Relaxed structures: R-3m PdCoO2(0001) on Cmc21 Zn2PN3(100)

4 cells of PdCoO2(0001) on 1 of Zn2PN3(100), with [10-10] along [001]; the film is strained by +0.8% and −3.5% in the plane and +0.8% along its normal. The learned potential PET-MAD placed the film on the substrate, for up to three pairs of terminations. DFT then relaxed up to 6 Å on each side of the interface, with the rest of the substrate held and the rest of the film rigid, and the same atoms of each slab alone.

The interface (8 Co, 24 N, 16 O, 8 P, 8 Pd and 16 Zn atoms), relaxed in r2SCAN+rVV10:
80
Lattice="4.9199 0 0 0 5.4378 0 0 0 43.2" pbc="T T F"
N 1.987 1.644 7.263
Zn 0.092 1.952 7.349
N 4.447 3.795 7.264
Zn 2.554 3.486 7.351
N 4.109 0.652 8.632
P 2.394 0.882 8.613
P 4.854 4.558 8.614
N 1.65 4.788 8.634
N 1.997 1.648 9.991
N 4.457 3.79 9.991
Zn 0.005 1.855 10.215
Zn 2.465 3.583 10.214
Zn 2.457 0.866 11.764
Zn 4.915 4.571 11.764
N 4.45 1.066 11.968
N 1.99 4.371 11.968
P 4.857 1.851 13.312
N 1.639 2.075 13.312
N 4.099 3.363 13.312
P 2.397 3.587 13.312
N 4.45 1.066 14.656
N 1.99 4.371 14.656
Zn 2.459 0.866 14.846
Zn 4.919 4.572 14.846
Zn 4.919 1.853 16.433
Zn 2.459 3.584 16.433
N 1.99 1.653 16.623
N 4.45 3.785 16.623
N 4.099 0.644 17.966
P 2.397 0.868 17.966
P 4.857 4.57 17.966
N 1.639 4.794 17.966
N 1.986 1.659 19.309
N 4.446 3.779 19.309
Zn 4.917 1.851 19.507
Zn 2.457 3.587 19.507
Zn 2.462 0.868 21.071
Zn 0.002 4.57 21.071
N 4.448 1.054 21.277
N 1.988 4.383 21.277
P 4.856 1.838 22.634
N 1.628 2.093 22.588
N 4.088 3.344 22.588
P 2.396 3.598 22.633
N 4.436 0.999 23.939
N 1.977 4.437 23.938
Zn 2.462 0.908 24.029
Zn 0.003 4.528 24.03
Pd 4.486 0.819 26.046
Pd 2.026 4.617 26.046
Pd 1.97 2.013 26.123
Pd 4.43 3.422 26.123
O 4.476 0.684 28.111
O 2.016 4.751 28.111
O 2.012 2.046 28.225
O 4.472 3.389 28.225
Co 2.854 0.675 29.126
Co 0.394 4.76 29.126
Co 0.394 2.032 29.158
Co 2.854 3.403 29.158
O 1.247 0.667 30.117
O 3.682 2.027 30.125
O 1.222 3.409 30.125
O 3.707 4.769 30.117
Pd 1.226 0.68 32.118
Pd 3.686 2.039 32.118
Pd 1.226 3.399 32.118
Pd 3.686 4.758 32.118
O 1.219 0.682 34.081
O 3.679 2.042 34.081
O 1.219 3.401 34.081
O 3.679 4.761 34.081
Co 4.521 0.683 35.085
Co 2.061 2.043 35.085
Co 4.521 3.402 35.085
Co 2.061 4.762 35.085
O 2.894 0.684 35.97
O 0.434 2.044 35.97
O 2.894 3.403 35.97
O 0.434 4.763 35.97

The slab of Cmc21 Zn2PN3(100) alone (24 N, 8 P and 16 Zn atoms), relaxed in r2SCAN+rVV10:
48
Lattice="4.9199 0 0 0 5.4378 0 0 0 30.24" pbc="T T F"
N 1.987 1.644 6.745
N 4.447 3.795 6.746
Zn 0.092 1.952 6.832
Zn 2.554 3.486 6.834
N 4.109 0.652 8.115
P 2.394 0.882 8.096
P 4.854 4.558 8.097
N 1.65 4.788 8.116
N 1.997 1.648 9.474
N 4.457 3.79 9.473
Zn 0.005 1.855 9.697
Zn 2.465 3.583 9.697
Zn 2.457 0.866 11.247
Zn 4.915 4.571 11.247
N 4.45 1.066 11.451
N 1.99 4.371 11.451
P 4.857 1.851 12.795
N 1.639 2.075 12.795
N 4.099 3.363 12.795
P 2.397 3.587 12.795
N 4.45 1.066 14.139
N 1.99 4.371 14.139
Zn 2.459 0.866 14.329
Zn 4.919 4.572 14.329
Zn 4.919 1.853 15.915
Zn 2.459 3.584 15.915
N 1.99 1.653 16.105
N 4.45 3.785 16.105
N 4.099 0.644 17.449
P 2.397 0.868 17.449
P 4.857 4.57 17.449
N 1.639 4.794 17.449
N 1.985 1.655 18.794
N 4.445 3.783 18.794
Zn 4.916 1.854 18.994
Zn 2.456 3.584 18.994
Zn 2.456 0.861 20.551
Zn 4.916 4.576 20.551
N 4.447 1.076 20.767
N 1.986 4.362 20.767
P 4.841 1.842 22.15
N 1.633 2.069 22.123
N 4.093 3.369 22.123
P 2.381 3.596 22.15
Zn 2.538 0.776 23.42
Zn 0.078 4.662 23.42
N 4.439 1.074 23.497
N 1.979 4.364 23.497

The strained slab of R-3m PdCoO2(0001) alone (8 Co, 16 O and 8 Pd atoms), relaxed in r2SCAN+rVV10:
32
Lattice="4.9199 0 0 0 5.4378 0 0 0 23.04" pbc="T T F"
Pd 4.502 0.68 6.58
Pd 2.042 2.039 6.58
Pd 4.502 3.399 6.58
Pd 2.042 4.758 6.58
O 4.473 0.677 8.636
O 2.013 2.036 8.636
O 4.473 3.396 8.636
O 2.013 4.755 8.636
Co 2.853 0.677 9.609
Co 0.393 2.036 9.61
Co 2.853 3.396 9.609
Co 0.393 4.755 9.61
O 1.234 0.677 10.59
O 3.693 2.036 10.59
O 1.234 3.396 10.59
O 3.693 4.755 10.59
Pd 1.227 0.678 12.593
Pd 3.687 2.037 12.593
Pd 1.227 3.397 12.593
Pd 3.687 4.756 12.593
O 1.22 0.68 14.556
O 3.679 2.04 14.556
O 1.22 3.399 14.556
O 3.679 4.759 14.556
Co 4.522 0.681 15.56
Co 2.062 2.041 15.56
Co 4.522 3.4 15.56
Co 2.062 4.76 15.56
O 2.895 0.682 16.444
O 0.435 2.042 16.444
O 2.895 3.401 16.444
O 0.435 4.761 16.444

The interface (8 Co, 24 N, 16 O, 8 P, 8 Pd and 16 Zn atoms), relaxed in r2SCAN+rVV10:
80
Lattice="4.9199 0 0 0 5.4378 0 0 0 43.2" pbc="T T F"
N 1.987 1.644 7.14
N 4.447 3.795 7.141
Zn 0.092 1.952 7.227
Zn 2.554 3.486 7.229
N 4.109 0.652 8.509
P 2.394 0.882 8.491
P 4.854 4.558 8.491
N 1.65 4.788 8.511
N 1.997 1.648 9.869
N 4.457 3.79 9.868
Zn 0.005 1.855 10.092
Zn 2.465 3.583 10.092
Zn 2.457 0.866 11.641
Zn 4.915 4.571 11.642
N 4.45 1.066 11.845
N 1.99 4.371 11.845
P 4.857 1.851 13.189
N 1.639 2.075 13.189
N 4.099 3.363 13.189
P 2.397 3.587 13.189
N 4.45 1.066 14.533
N 1.99 4.371 14.533
Zn 2.459 0.866 14.723
Zn 4.919 4.572 14.723
Zn 4.919 1.853 16.31
Zn 2.459 3.584 16.31
N 1.99 1.653 16.5
N 4.45 3.785 16.5
N 4.099 0.644 17.844
P 2.397 0.868 17.844
P 4.857 4.57 17.844
N 1.639 4.794 17.844
N 1.988 1.65 19.192
N 4.448 3.788 19.192
Zn 0.001 1.862 19.364
Zn 2.461 3.576 19.364
Zn 2.446 0.865 20.993
Zn 4.905 4.573 20.993
N 4.449 1.087 21.127
N 1.988 4.351 21.126
P 4.831 1.848 22.512
N 1.619 2.067 22.538
N 4.079 3.37 22.538
P 2.371 3.59 22.511
N 4.37 0.997 23.766
N 1.91 4.44 23.765
Zn 2.465 0.854 24.137
Zn 0.005 4.583 24.137
O 2.254 0.711 26.113
O 4.714 4.726 26.113
O 4.722 2.052 26.182
O 2.262 3.384 26.181
Co 0.628 0.684 27.09
Co 3.105 2.047 27.103
Co 0.645 3.39 27.103
Co 3.088 4.752 27.09
O 3.944 0.669 28.079
O 1.473 2.026 28.087
O 3.933 3.41 28.087
O 1.484 4.768 28.079
Pd 3.937 0.676 30.062
Pd 1.467 2.036 30.065
Pd 3.927 3.4 30.065
Pd 1.477 4.76 30.062
O 3.926 0.679 32.065
O 1.466 2.038 32.065
O 3.926 3.398 32.065
O 1.466 4.757 32.065
Co 2.308 0.679 33.038
Co 4.768 2.039 33.038
Co 2.308 3.398 33.038
Co 4.768 4.758 33.038
O 0.687 0.679 33.992
O 3.147 2.039 33.992
O 0.687 3.398 33.992
O 3.147 4.758 33.992
Pd 0.666 0.692 36.067
Pd 3.126 2.051 36.067
Pd 0.666 3.411 36.067
Pd 3.126 4.77 36.067

The strained slab of R-3m PdCoO2(0001) alone (8 Co, 16 O and 8 Pd atoms), relaxed in r2SCAN+rVV10:
32
Lattice="4.9199 0 0 0 5.4378 0 0 0 23.04" pbc="T T F"
O 2.27 0.679 6.564
O 4.73 2.038 6.564
O 2.27 3.398 6.563
O 4.73 4.757 6.563
Co 0.644 0.679 7.459
Co 3.104 2.038 7.459
Co 0.644 3.398 7.46
Co 3.104 4.757 7.46
O 3.946 0.679 8.463
O 1.486 2.038 8.463
O 3.946 3.397 8.463
O 1.486 4.757 8.463
Pd 3.937 0.678 10.44
Pd 1.477 2.038 10.44
Pd 3.937 3.397 10.44
Pd 1.477 4.757 10.44
O 3.931 0.677 12.442
O 1.472 2.037 12.442
O 3.931 3.396 12.442
O 1.472 4.755 12.442
Co 2.313 0.677 13.415
Co 4.773 2.037 13.415
Co 2.313 3.396 13.415
Co 4.773 4.756 13.415
O 0.693 0.677 14.369
O 3.153 2.037 14.369
O 0.693 3.396 14.369
O 3.153 4.756 14.369
Pd 0.672 0.69 16.445
Pd 3.132 2.049 16.445
Pd 0.672 3.409 16.445
Pd 3.132 4.768 16.445
